Relaxed structures: Fm-3m HfN(100) on I41md NbAs(001)

5 cells of HfN(100) on 4 of NbAs(001), with [031] along [010]; the film is strained by −3.2% and −3.2% in the plane and +1.1% along its normal. The learned potential PET-MAD placed the film on the substrate, for up to three pairs of terminations. DFT then relaxed up to 6 Å on each side of the interface, with the rest of the substrate held and the rest of the film rigid, and the same atoms of each slab alone.

The interface (16 As, 30 Hf, 30 N and 16 Nb atoms), relaxed in r2SCAN+rVV10:
92
Lattice="6.9071 0 0 0 6.9071 0 0 0 38.4" pbc="T T F"
As 1.724 1.72 7.393
As 5.178 1.72 7.393
As 1.724 5.173 7.393
As 5.178 5.173 7.393
Nb 0 3.447 8.317
Nb 3.454 3.447 8.317
Nb 0 6.901 8.317
Nb 3.454 6.901 8.317
As 0.001 1.72 10.316
As 3.454 1.72 10.316
As 0.001 5.173 10.316
As 3.454 5.173 10.316
Nb 1.728 3.448 11.289
Nb 5.182 3.448 11.289
Nb 1.728 6.902 11.289
Nb 5.182 6.902 11.289
As 3.463 6.904 13.246
As 6.902 6.902 13.25
As 6.902 3.445 13.258
As 3.462 3.456 13.254
Nb 1.735 1.723 14.218
Nb 5.169 1.72 14.243
Nb 1.734 5.176 14.216
Nb 5.184 5.18 14.247
As 1.761 0.01 16.197
As 5.169 0.001 16.222
As 1.748 3.45 16.203
As 5.172 3.461 16.27
Nb 0.064 1.774 17.019
Nb 6.874 5.249 16.973
Nb 3.517 1.667 17.085
Nb 3.381 5.132 17.111
Hf 5.148 3.566 19.153
Hf 1.002 4.953 19.538
Hf 6.495 0.762 19.579
Hf 2.333 2.192 19.559
Hf 3.745 6.355 19.63
N 4.414 1.506 19.666
N 0.277 2.842 19.685
N 3.076 4.277 19.657
N 5.826 5.622 19.752
N 1.67 0.106 19.883
N 6.502 0.795 21.931
N 2.359 2.184 21.914
N 5.128 3.558 21.911
Hf 3.07 4.251 21.95
N 0.993 4.934 21.919
N 3.752 6.328 21.928
Hf 1.669 0.107 21.994
Hf 4.435 1.505 21.966
Hf 0.28 2.869 21.961
Hf 5.826 5.615 21.976
Hf 6.51 0.8 24.246
Hf 2.371 2.18 24.239
Hf 0.978 4.934 24.245
Hf 3.749 6.316 24.239
N 1.676 0.104 24.329
N 4.442 1.484 24.294
N 0.295 2.869 24.296
Hf 5.131 3.557 24.26
N 3.056 4.245 24.291
N 5.816 5.63 24.306
Hf 1.676 0.103 26.571
N 6.511 0.794 26.571
Hf 4.439 1.485 26.571
N 2.367 2.176 26.571
Hf 0.294 2.866 26.571
N 5.129 3.557 26.571
Hf 3.057 4.248 26.571
N 0.985 4.938 26.571
Hf 5.82 5.629 26.571
N 3.748 6.32 26.571
Hf 6.512 0.793 28.849
Hf 2.368 2.175 28.849
Hf 5.13 3.556 28.849
Hf 0.986 4.938 28.849
Hf 3.749 6.319 28.849
N 1.678 0.103 28.854
N 4.441 1.485 28.854
N 0.297 2.866 28.854
N 3.059 4.247 28.854
N 5.822 5.629 28.854
Hf 1.68 0.104 31.028
Hf 4.443 1.486 31.028
Hf 0.299 2.867 31.028
Hf 3.062 4.249 31.028
Hf 5.825 5.63 31.028
N 6.516 0.795 31.267
N 2.371 2.177 31.267
N 5.134 3.558 31.267
N 0.99 4.939 31.267
N 3.753 6.321 31.267

The strained slab of Fm-3m HfN(100) alone (30 Hf and 30 N atoms), relaxed in r2SCAN+rVV10:
60
Lattice="6.9071 0 0 0 6.9071 0 0 0 25.6" pbc="T T F"
N 1.693 0.011 6.996
N 4.455 1.392 6.997
N 0.311 2.774 6.996
N 3.074 4.155 6.996
N 5.837 5.537 6.997
Hf 6.528 0.702 7.188
Hf 2.383 2.083 7.188
Hf 5.146 3.464 7.188
Hf 1.002 4.846 7.188
Hf 3.765 6.227 7.188
N 6.527 0.702 9.347
N 2.383 2.083 9.347
N 5.146 3.464 9.347
N 1.002 4.846 9.347
N 3.765 6.227 9.347
Hf 1.693 0.011 9.385
Hf 4.455 1.392 9.385
Hf 0.311 2.774 9.385
Hf 3.074 4.155 9.385
Hf 5.837 5.537 9.386
Hf 6.527 0.702 11.632
Hf 2.383 2.083 11.632
Hf 5.146 3.465 11.632
Hf 1.002 4.846 11.632
Hf 3.765 6.227 11.632
N 1.692 0.011 11.671
N 4.455 1.392 11.671
N 0.311 2.774 11.671
N 3.074 4.155 11.671
N 5.837 5.537 11.671
Hf 1.693 0.011 13.937
N 6.528 0.702 13.937
Hf 4.455 1.393 13.937
N 2.383 2.083 13.937
Hf 0.311 2.774 13.937
N 5.146 3.465 13.937
Hf 3.074 4.155 13.937
N 1.002 4.846 13.937
Hf 5.837 5.537 13.937
N 3.765 6.228 13.937
N 1.695 0.011 16.22
Hf 6.529 0.701 16.215
N 4.458 1.392 16.22
Hf 2.384 2.083 16.215
N 0.313 2.774 16.22
Hf 5.147 3.464 16.215
N 3.076 4.155 16.22
Hf 1.003 4.845 16.215
N 5.839 5.537 16.22
Hf 3.766 6.227 16.215
Hf 1.697 0.012 18.394
Hf 4.46 1.394 18.394
Hf 0.316 2.775 18.394
Hf 3.078 4.156 18.394
Hf 5.841 5.538 18.394
N 6.532 0.703 18.633
N 2.388 2.084 18.633
N 5.151 3.466 18.633
N 1.007 4.847 18.633
N 3.77 6.229 18.633
